Crystal record: Cs2Cu2ZrTe4 (P1)

This crystal was modelled from Cs2Cu2ZrTe4 (C222; itself a constructed crystal) by rearranging the Cu and Zr atoms into a pattern of space group P1.

We optimised the atoms and lattice with plane-wave r2SCAN in VASP. We then ran the hybrid HSE06 (VASP) on the result.

Computing times, on virtual CPUs of a shared Intel Xeon server
Method | k-points | One run
r2SCAN (VASP) | 3×3×3 | not given
r2SCAN (GPAW) | 3×3×3 | 20 min on 8 CPUs
revPBE0 (VASP) | 2×2×2 | not given
HSE06 (VASP) | 2×2×2 | not given
One run is the wall time to compute the 18-atom cell from scratch, at fixed geometry with those k-points, plus any analysis of its bands, orbitals and charges, which differs between methods.

An atom moved by 0.9 Å as the cell relaxed, so its bonds may not be those that it was built with. Spin-orbit coupling is left out of the properties listed below, though the crystal holds Te.

The crystal is triclinic (P1). Its primitive cell in fractional coordinates:
a, b, c = 8.256, 8.859, 9.691 Å; α, β, γ = 90.12°, 107.84°, 74.25°
Cu 0.0496 0.9901 0.9242
Cu 0.0475 0.4818 0.9259
Cu 0.0001 0.7495 0.2809
Cu 0.0063 0.2484 0.7541
Zr 0.9858 0.5023 0.5165
Zr 0.9878 0.0031 0.5185
Te 0.7766 0.5469 0.6882
Te 0.8099 0.048 0.235
Te 0.2036 0.1971 0.0293
Te 0.2175 0.694 0.5601
Te 0.1296 0.7159 0.0554
Te 0.2196 0.1948 0.589
Te 0.8033 0.5515 0.2335
Te 0.7757 0.0676 0.6884
Cs 0.5608 0.8628 0.9093
Cs 0.446 0.3858 0.3416
Cs 0.5342 0.3711 0.9109
Cs 0.4461 0.8893 0.3392

Property | Method and value
Band gap (eV) | r2SCAN gives 0.46, HSE06 gives 0.94
Formation energy (eV/atom) | r2SCAN gives −0.817
Volume per atom (Å³) | r2SCAN gives 35.94

In r2SCAN the gap is indirect; the valence edge is mainly Cu d and Te p; the conduction edge is mainly Zr d. revPBE0 typically makes a semiconductor's gap 0.6 eV too wide. The hybrid revPBE0 in the program VASP disagrees on the band gap, giving 1.62 eV. The machine-learned potential PET-OMAD-S disagrees on the volume per atom, giving 33.40 Å³.

At 0 K, the machine-learned potential PET-OMAD-S finds no imaginary vibration in a supercell of 72 atoms. In r2SCAN another ordering, of space group P2, lies 107 meV/atom lower.